Relaxed crystal structures

Tb2Fe17C2 (C2/m), relaxed in r2SCAN:
{"group": "C2/m", "cell": {"a": 9.691, "b": 8.649, "c": 6.51, "beta": 98.35}, "sites": [["Tb", "4i", 0.3433, 0, 0.1617], ["Fe", "2a", 0, 0, 0], ["Fe", "4f", 0.25, 0.25, 0.5], ["Fe", "4h", 0, 0.2916, 0.5], ["Fe", "4i", 0.0968, 0, 0.4047], ["Fe", "4i", 0.3445, 0, 0.6464], ["Fe", "8j", 0.0973, 0.2456, 0.158], ["Fe", "8j", 0.1416, 0.1428, 0.7821], ["C", "4e", 0.25, 0.25, 0]]}

Tb2Fe3Al (R-3m), relaxed in r2SCAN:
{"group": "R-3m", "cell": {"a": 5.297, "c": 12.877}, "sites": [["Tb", "6c", 0, 0, 0.3758], ["Fe", "9d", 0.5, 0, 0.5], ["Al", "3a", 0, 0, 0]]}

TbFe3B2 (P6/mmm), relaxed in r2SCAN:
{"group": "P6/mmm", "cell": {"a": 5.133, "c": 3.098}, "sites": [["Tb", "1a", 0, 0, 0], ["Fe", "3g", 0.5, 0, 0.5], ["B", "2c", "1/3", "2/3", 0]]}

Tb2Fe12P7 (Pm), relaxed in r2SCAN:
{"group": "Pm", "cell": {"a": 9.248, "b": 3.603, "c": 9.291, "beta": 119.26}, "sites": [["Tb", "1a", 0, 0, 0], ["Tb", "1b", 0.3326, 0.5, 0.6724], ["Fe", "1a", 0.0874, 0, 0.3835], ["Fe", "1a", 0.2942, 0, 0.91], ["Fe", "1a", 0.3883, 0, 0.2149], ["Fe", "1a", 0.6184, 0, 0.7126], ["Fe", "1a", 0.7792, 0, 0.1772], ["Fe", "1a", 0.8207, 0, 0.61], ["Fe", "1b", 0.049, 0.5, 0.7662], ["Fe", "1b", 0.2308, 0.5, 0.2863], ["Fe", "1b", 0.5521, 0.5, 0.1333], ["Fe", "1b", 0.5766, 0.5, 0.4693], ["Fe", "1b", 0.7071, 0.5, 0.9438], ["Fe", "1b", 0.8978, 0.5, 0.4339], ["P", "1a", 0.0829, 0, 0.6362], ["P", "1a", 0.3742, 0, 0.4575], ["P", "1a", 0.5459, 0, 0.9306], ["P", "1a", 0.6691, 0, 0.3394], ["P", "1b", 0.2534, 0.5, 0.0346], ["P", "1b", 0.7939, 0.5, 0.7505], ["P", "1b", 0.9409, 0.5, 0.2023]]}

TbFe4Si2 (Pnnm), relaxed in r2SCAN:
{"group": "Pnnm", "cell": {"a": 6.52, "b": 7.646, "c": 4.004}, "sites": [["Tb", "2a", 0, 0, 0], ["Fe", "4g", 0.1477, 0.3774, 0], ["Fe", "4g", 0.4437, 0.1515, 0], ["Si", "4g", 0.245, 0.6844, 0]]}

TbFe4Si2 (Pnnm), no spin, relaxed in r2SCAN:
{"group": "Pnnm", "cell": {"a": 6.803, "b": 7.265, "c": 3.676}, "sites": [["Tb", "2a", 0, 0, 0], ["Fe", "4g", 0.1461, 0.407, 0], ["Fe", "4g", 0.4342, 0.147, 0], ["Si", "4g", 0.2643, 0.7058, 0]]}

TbFe4C (P6/mmm), relaxed in r2SCAN:
{"group": "P6/mmm", "cell": {"a": 5.12, "c": 6.836}, "sites": [["Tb", "1a", 0, 0, 0], ["Tb", "1b", 0, 0, 0.5], ["Fe", "2c", "1/3", "2/3", 0], ["Fe", "6i", 0.5, 0, 0.2963], ["C", "2d", "1/3", "2/3", 0.5]]}

TbFe4B (P6/mmm), relaxed in r2SCAN:
{"group": "P6/mmm", "cell": {"a": 5.075, "c": 7.056}, "sites": [["Tb", "1a", 0, 0, 0], ["Tb", "1b", 0, 0, 0.5], ["Fe", "2c", "1/3", "2/3", 0], ["Fe", "6i", 0.5, 0, 0.2853], ["B", "2d", "1/3", "2/3", 0.5]]}

TbFe2Al (P-3m1), relaxed in r2SCAN:
{"group": "P-3m1", "cell": {"a": 5.318, "c": 16.509}, "sites": [["Tb", "2d", "1/3", "2/3", 0.0323], ["Tb", "2d", "1/3", "2/3", 0.2585], ["Tb", "2d", "1/3", "2/3", 0.4653], ["Fe", "1a", 0, 0, 0], ["Fe", "1b", 0, 0, 0.5], ["Fe", "2c", 0, 0, 0.2615], ["Fe", "2d", "1/3", "2/3", 0.7382], ["Fe", "6i", 0.165, 0.835, 0.6252], ["Al", "6i", 0.1653, 0.8347, 0.8651]]}

Tb2Fe14Ga3C2 (C2/m), relaxed in r2SCAN:
{"group": "C2/m", "cell": {"a": 9.807, "b": 8.65, "c": 6.594, "beta": 98.8}, "sites": [["Tb", "4i", 0.3492, 0, 0.6567], ["Fe", "4g", 0, 0.2889, 0], ["Fe", "4i", 0.092, 0, 0.9073], ["Fe", "4i", 0.3433, 0, 0.1502], ["Fe", "8j", 0.0967, 0.2485, 0.6542], ["Fe", "8j", 0.1421, 0.1425, 0.2838], ["Ga", "2c", 0, 0, 0.5], ["Ga", "4e", 0.25, 0.25, 0], ["C", "4f", 0.25, 0.25, 0.5]]}

Mg2Fe3Al (R-3m), relaxed in r2SCAN:
{"group": "R-3m", "cell": {"a": 5.059, "c": 12.299}, "sites": [["Mg", "6c", 0, 0, 0.3778], ["Fe", "9d", 0.5, 0, 0.5], ["Al", "3a", 0, 0, 0]]}
